Relaxed crystal structures

Ba2MoO4 (I4/mmm), no spin, relaxed in r2SCAN+rVV10:
{"group": "I4/mmm", "cell": {"a": 3.978, "c": 13.56}, "sites": [["Ba", "4e", 0, 0, 0.352], ["Mo", "2a", 0, 0, 0], ["O", "4c", 0, 0.5, 0], ["O", "4e", 0, 0, 0.1548]]}

Ba2ScSbO3 (P4/nmm), relaxed in r2SCAN+rVV10:
{"group": "P4/nmm", "origin": 2, "cell": {"a": 4.216, "c": 16.202}, "sites": [["Ba", "2c", 0.75, 0.75, 0.1791], ["Ba", "2c", 0.75, 0.75, 0.4111], ["Sc", "2c", 0.25, 0.25, 0.3075], ["Sb", "2a", 0.75, 0.25, 0], ["O", "4f", 0.75, 0.25, 0.2869], ["O", "2c", 0.25, 0.25, 0.4277]]}

Ba2ScRuAsO3 (P4/nmm), relaxed in r2SCAN+rVV10:
{"group": "P4/nmm", "origin": 2, "cell": {"a": 4.143, "c": 16.587}, "sites": [["Ba", "2c", 0.75, 0.75, 0.1853], ["Ba", "2c", 0.75, 0.75, 0.4136], ["Sc", "2c", 0.25, 0.25, 0.3089], ["Ru", "2a", 0.75, 0.25, 0], ["As", "2c", 0.25, 0.25, 0.076], ["O", "4f", 0.75, 0.25, 0.2894], ["O", "2c", 0.25, 0.25, 0.4278]]}

Ba2NiScGeO3 (P4/nmm), relaxed in r2SCAN+rVV10:
{"group": "P4/nmm", "origin": 2, "cell": {"a": 4.136, "c": 16.474}, "sites": [["Ba", "2c", 0.75, 0.75, 0.1824], ["Ba", "2c", 0.75, 0.75, 0.413], ["Sc", "2c", 0.25, 0.25, 0.3075], ["Ni", "2a", 0.75, 0.25, 0], ["Ge", "2c", 0.25, 0.25, 0.0657], ["O", "4f", 0.75, 0.25, 0.2875], ["O", "2c", 0.25, 0.25, 0.4273]]}

Ba2ScGeO3 (P4/nmm), relaxed in r2SCAN+rVV10:
{"group": "P4/nmm", "origin": 2, "cell": {"a": 4.109, "c": 16.29}, "sites": [["Ba", "2c", 0.75, 0.75, 0.1743], ["Ba", "2c", 0.75, 0.75, 0.4112], ["Sc", "2c", 0.25, 0.25, 0.3055], ["Ge", "2a", 0.75, 0.25, 0], ["O", "4f", 0.75, 0.25, 0.2832], ["O", "2c", 0.25, 0.25, 0.4266]]}

Ba2PtScO3 (P4/nmm), relaxed in r2SCAN:
{"group": "P4/nmm", "origin": 2, "cell": {"a": 4.088, "c": 15.744}, "sites": [["Ba", "2c", 0.75, 0.75, 0.1582], ["Ba", "2c", 0.75, 0.75, 0.4072], ["Sc", "2c", 0.25, 0.25, 0.2973], ["Pt", "2a", 0.75, 0.25, 0], ["O", "4f", 0.75, 0.25, 0.2734], ["O", "2c", 0.25, 0.25, 0.4228]]}

Ba2NiScSbO3 (P4/nmm), relaxed in r2SCAN+rVV10:
{"group": "P4/nmm", "origin": 2, "cell": {"a": 4.193, "c": 16.809}, "sites": [["Ba", "2c", 0.75, 0.75, 0.1926], ["Ba", "2c", 0.75, 0.75, 0.4151], ["Sc", "2c", 0.25, 0.25, 0.3126], ["Ni", "2a", 0.75, 0.25, 0], ["Sb", "2c", 0.25, 0.25, 0.0791], ["O", "4f", 0.75, 0.25, 0.2944], ["O", "2c", 0.25, 0.25, 0.4295]]}

Ba2HfRuSiO3 (P4/nmm), relaxed in r2SCAN:
{"group": "P4/nmm", "origin": 2, "cell": {"a": 4.205, "c": 16.247}, "sites": [["Ba", "2c", 0.75, 0.75, 0.1643], ["Ba", "2c", 0.75, 0.75, 0.4141], ["Hf", "2c", 0.25, 0.25, 0.2983], ["Ru", "2a", 0.75, 0.25, 0], ["Si", "2c", 0.25, 0.25, 0.0677], ["O", "4f", 0.75, 0.25, 0.294], ["O", "2c", 0.25, 0.25, 0.422]]}

Ba3ScRuAsO4 (P4/nmm), relaxed in r2SCAN+rVV10:
{"group": "P4/nmm", "origin": 2, "cell": {"a": 4.104, "c": 22.12}, "sites": [["Ba", "2c", 0.75, 0.75, 0.1408], ["Ba", "2c", 0.75, 0.75, 0.3148], ["Ba", "2c", 0.25, 0.25, 0.4407], ["Sc", "2c", 0.25, 0.25, 0.234], ["Ru", "2a", 0.75, 0.25, 0], ["As", "2c", 0.25, 0.25, 0.0581], ["O", "4f", 0.75, 0.25, 0.2192], ["O", "2c", 0.25, 0.25, 0.3235], ["O", "2c", 0.75, 0.75, 0.4379]]}

Ba3NiScSiO4 (P4/nmm), relaxed in r2SCAN+rVV10:
{"group": "P4/nmm", "origin": 2, "cell": {"a": 4.077, "c": 22.005}, "sites": [["Ba", "2c", 0.75, 0.75, 0.1366], ["Ba", "2c", 0.75, 0.75, 0.3131], ["Ba", "2c", 0.25, 0.25, 0.4401], ["Sc", "2c", 0.25, 0.25, 0.2316], ["Ni", "2a", 0.75, 0.25, 0], ["Si", "2c", 0.25, 0.25, 0.0454], ["O", "4f", 0.75, 0.25, 0.2162], ["O", "2c", 0.25, 0.25, 0.3218], ["O", "2c", 0.75, 0.75, 0.4373]]}

Ba3ScRhAsO4 (P4/nmm), relaxed in r2SCAN+rVV10:
{"group": "P4/nmm", "origin": 2, "cell": {"a": 4.083, "c": 22.275}, "sites": [["Ba", "2c", 0.75, 0.75, 0.1417], ["Ba", "2c", 0.75, 0.75, 0.3156], ["Ba", "2c", 0.25, 0.25, 0.4409], ["Sc", "2c", 0.25, 0.25, 0.235], ["Rh", "2a", 0.75, 0.25, 0], ["As", "2c", 0.25, 0.25, 0.0608], ["O", "4f", 0.75, 0.25, 0.22], ["O", "2c", 0.25, 0.25, 0.3242], ["O", "2c", 0.75, 0.75, 0.4381]]}

Ba3NiScGeO4 (P4/nmm), relaxed in r2SCAN+rVV10:
{"group": "P4/nmm", "origin": 2, "cell": {"a": 4.091, "c": 22.036}, "sites": [["Ba", "2c", 0.75, 0.75, 0.1382], ["Ba", "2c", 0.75, 0.75, 0.3137], ["Ba", "2c", 0.25, 0.25, 0.4403], ["Sc", "2c", 0.25, 0.25, 0.2325], ["Ni", "2a", 0.75, 0.25, 0], ["Ge", "2c", 0.25, 0.25, 0.0506], ["O", "4f", 0.75, 0.25, 0.2174], ["O", "2c", 0.25, 0.25, 0.3225], ["O", "2c", 0.75, 0.75, 0.4375]]}

Ba3ScRuSbO4 (P4/nmm), relaxed in r2SCAN+rVV10:
{"group": "P4/nmm", "origin": 2, "cell": {"a": 4.151, "c": 22.663}, "sites": [["Ba", "2c", 0.75, 0.75, 0.1525], ["Ba", "2c", 0.75, 0.75, 0.3203], ["Ba", "2c", 0.25, 0.25, 0.4426], ["Sc", "2c", 0.25, 0.25, 0.2418], ["Ru", "2a", 0.75, 0.25, 0], ["Sb", "2c", 0.25, 0.25, 0.0669], ["O", "4f", 0.75, 0.25, 0.2282], ["O", "2c", 0.25, 0.25, 0.3288], ["O", "2c", 0.75, 0.75, 0.4397]]}

Ba3ScRuAsO4 (P4/nmm), relaxed in PBEsol:
{"group": "P4/nmm", "origin": 2, "cell": {"a": 4.088, "c": 21.963}, "sites": [["Ba", "2c", 0.75, 0.75, 0.1408], ["Ba", "2c", 0.75, 0.75, 0.3146], ["Ba", "2c", 0.25, 0.25, 0.4408], ["Sc", "2c", 0.25, 0.25, 0.2338], ["Ru", "2a", 0.75, 0.25, 0], ["As", "2c", 0.25, 0.25, 0.0588], ["O", "4f", 0.75, 0.25, 0.219], ["O", "2c", 0.25, 0.25, 0.3236], ["O", "2c", 0.75, 0.75, 0.4378]]}

Ba3ScRuAsO4 (P4/nmm), relaxed in r2SCAN+rVV10:
{"group": "P4/nmm", "origin": 2, "cell": {"a": 4.106, "c": 44.199}, "sites": [["Ba", "2c", 0.25, 0.25, 0.0325], ["Ba", "2c", 0.25, 0.25, 0.119], ["Ba", "2c", 0.75, 0.75, 0.2597], ["Ba", "2c", 0.75, 0.75, 0.3468], ["Ba", "2c", 0.25, 0.25, 0.4098], ["Ba", "2c", 0.75, 0.75, 0.4697], ["Sc", "2c", 0.75, 0.75, 0.0721], ["Sc", "2c", 0.25, 0.25, 0.3063], ["Ru", "4f", 0.75, 0.25, 0.1894], ["As", "2c", 0.75, 0.75, 0.1604], ["As", "2c", 0.25, 0.25, 0.2184], ["O", "2c", 0.75, 0.75, 0.0273], ["O", "4f", 0.75, 0.25, 0.0797], ["O", "4f", 0.75, 0.25, 0.299], ["O", "2c", 0.25, 0.25, 0.3511], ["O", "2c", 0.75, 0.75, 0.4086], ["O", "2c", 0.25, 0.25, 0.4702]]}

Ba3ScRuAsO4 (P4/nmm), relaxed in r2SCAN+rVV10:
{"group": "P4/nmm", "origin": 2, "cell": {"a": 4.186, "c": 22.314}, "sites": [["Ba", "2c", 0.75, 0.75, 0.1352], ["Ba", "2c", 0.75, 0.75, 0.303], ["Ba", "2c", 0.25, 0.25, 0.4441], ["Sc", "2c", 0.25, 0.25, 0.226], ["Ru", "2a", 0.75, 0.25, 0], ["As", "2c", 0.25, 0.25, 0.0555], ["O", "4f", 0.75, 0.25, 0.2131], ["O", "2c", 0.25, 0.25, 0.3126], ["O", "2b", 0.75, 0.25, 0.5]]}
